Relaxed structures from a DFT study of W on In's site next to a vacancy of Ga in InGaZnO4 (P2/m); Ga and Zn ordered in rows, on the In site with 6 O at a mean 2.19 Å

They can include metastable forms, forms that only their symmetry keeps from distorting, and reference structures, such as a clean host or a free molecule. Many lattices were held, and may come from another functional. Learned potentials proposed many of the starting structures, and made any amorphous part.

A supercell with the defect (23 Ga, 23 In, 96 O, 1 W and 24 Zn atoms, charge +1, net moment 1 μB), relaxed in HSE06:
167
Lattice="-6.6269 -7.6318 8.5523 -6.6422 7.5823 -8.6074 -3.3892 -9.5682 -8.6349" pbc="T T T"
O -9.977 -1.953 -14.953
O -13.379 -5.833 -12.799
O -10.026 -5.756 -12.762
O -6.672 -5.819 -12.812
O -8.387 -2.897 -12.819
O -10.004 -0.082 -12.801
O -11.65 -2.916 -12.665
O -8.28 2.796 -12.656
In -8.378 -4.837 -11.811
In -6.73 -2.021 -11.771
In -8.347 0.869 -11.764
In -11.674 -4.855 -11.73
In -10.021 -1.986 -11.659
O -11.671 -6.765 -10.697
O -8.379 -6.727 -10.656
O -6.759 -3.911 -10.693
O -8.333 -1.009 -10.719
O -9.977 -3.901 -10.561
Ga -8.383 -6.732 -8.811
Ga -13.348 -9.593 -8.651
Zn -11.655 -6.732 -8.71
Zn -13.307 -3.895 -8.717
Zn -6.696 -3.908 -8.708
Zn -8.306 -1.085 -8.744
Ga -6.751 -9.57 -8.575
Ga -14.985 -6.777 -8.638
Zn -5.039 -6.725 -8.641
Ga -10.025 -3.908 -8.632
Ga -11.662 -1.021 -8.601
O -13.373 -7.725 -8.451
Ga -4.999 -1.079 -8.528
O -10.034 -2.026 -8.413
O -6.831 -7.655 -8.34
O -8.416 -4.923 -8.323
O -11.614 -4.804 -8.318
O -4.978 -4.779 -8.303
O -6.616 -1.968 -8.325
O -6.713 3.991 -8.273
O -9.896 -7.617 -8.22
O -8.466 0.803 -8.229
O -6.755 -9.594 -6.467
O -11.688 -1.02 -6.507
O -5.041 -0.955 -6.533
O -13.373 -9.584 -6.398
O -14.992 -6.795 -6.4
O -11.623 -6.694 -6.395
O -10.06 -3.902 -6.401
O -3.405 -3.857 -6.42
O -9.91 1.889 -6.35
O -4.966 -6.664 -6.344
O -13.224 -3.842 -6.309
O -6.609 -3.811 -6.328
O -8.251 -0.961 -6.347
Zn -6.664 3.747 -6.261
O -8.423 4.722 -6.342
Ga -14.978 -10.549 -6.233
Ga -8.353 -10.517 -6.165
O -9.969 -9.507 -6.205
O -6.696 1.792 -6.187
O -4.879 4.782 -6.225
Zn -11.679 -10.553 -6.117
Zn -6.689 -7.665 -6.074
Ga -3.353 -7.657 -6.14
Ga -10.05 -7.645 -6.106
Ga -11.637 -4.839 -6.078
Zn -8.338 -4.81 -6.073
Ga -4.999 -4.785 -6.109
Zn -9.977 -1.945 -6.102
Ga -6.648 -1.927 -6.126
Ga -8.283 0.929 -6.086
Zn -5.046 -10.524 -6.05
Zn -13.28 -7.672 -5.993
Zn -3.333 -1.924 -6.023
Zn -5.016 0.952 -5.974
O -8.453 -6.78 -5.888
O -8.326 -10.549 -4.223
O -4.999 -4.791 -4.171
O -13.289 -1.933 -4.246
O -6.632 -1.919 -4.198
O -8.38 0.883 -4.158
O -10.01 -13.398 -4.095
O -11.651 -10.582 -4.114
O -6.562 -7.698 -4.079
O -11.636 -4.968 -4.126
O -8.311 -4.727 -4.052
O -9.959 -1.897 -4.118
O -11.61 0.928 -4.079
O -13.079 -7.591 -3.954
O -10.337 -7.589 -3.992
O -3.328 -1.901 -4.049
O -4.926 0.904 -4.03
In -8.313 -6.728 -3.347
In -9.988 -9.642 -3.191
In -13.275 -3.836 -3.17
In -9.991 -3.801 -3.161
In -6.668 1.881 -3.214
In -11.678 -12.482 -3.084
In -8.351 -12.455 -3.098
In -6.67 -9.579 -3.06
In -3.331 -3.826 -3.051
In -11.632 -0.978 -3.095
In -8.313 -0.985 -3.067
In -4.998 -6.699 -3.036
In -6.652 -3.832 -3.041
In -4.99 -0.975 -3.007
In -1.68 -0.962 -3.024
In -9.969 1.862 -3.025
In -3.307 1.871 -3.049
W -11.625 -6.813 -2.57
O -8.409 -8.58 -2.196
O -10.104 -5.775 -2.189
O -11.706 -14.393 -2.076
O -6.712 -11.497 -2.087
O -11.741 -8.674 -2.073
O -13.077 -5.859 -2.136
O -3.317 -5.758 -2.075
O -11.647 -2.914 -2.145
O -6.676 0.001 -2.074
O -8.371 -14.345 -1.959
O -9.999 -11.496 -1.993
O -6.696 -5.766 -2.006
O -8.327 -2.866 -1.96
O -5.012 -2.89 -2.041
O -1.657 -2.881 -1.97
O -4.998 -8.612 -1.924
O -9.971 -0.052 -1.941
O -3.338 0.001 -1.886
O -11.377 -6.961 -0.534
Zn -8.337 -8.598 -0.189
Ga -6.68 -5.752 -0.064
Zn -3.377 -5.66 -0.093
Zn -11.658 -2.91 -0.149
Zn -6.653 0.028 -0.111
Ga -9.995 -11.52 -0.049
Zn -9.953 -5.729 -0.009
Ga -8.321 -2.884 -0.015
Zn -5.003 -2.863 -0.044
Ga -1.667 -2.843 0.001
Zn -0.01 -0.024 -0.021
O -10.017 -9.649 0.104
O -6.718 -3.877 0.146
O -8.384 -12.48 0.205
O -5.065 -6.703 0.15
O -9.927 -3.806 0.247
O -8.342 -0.984 0.23
O -1.758 -0.955 0.207
O -9.942 -15.262 0.298
O -6.643 -9.533 0.267
O -8.261 -6.683 0.255
O -3.284 -3.759 0.293
O -11.532 -0.95 0.319
O -4.99 -0.91 0.351
O -6.702 -5.769 2.14
O -8.333 -2.923 2.116
O -8.266 -8.572 2.226
O -9.933 -5.739 2.17
O -4.946 -2.839 2.267
Ga -6.647 -9.532 2.419
Ga -8.288 -6.701 2.437
Ga -9.938 -3.83 2.438
Zn -8.317 -12.417 2.494
Zn -4.988 -6.665 2.543
Ga -3.324 -3.806 2.497
Zn -6.644 -3.843 2.553
O -8.306 -6.701 4.379
In -6.638 -5.74 5.533
O -6.662 -7.651 6.535
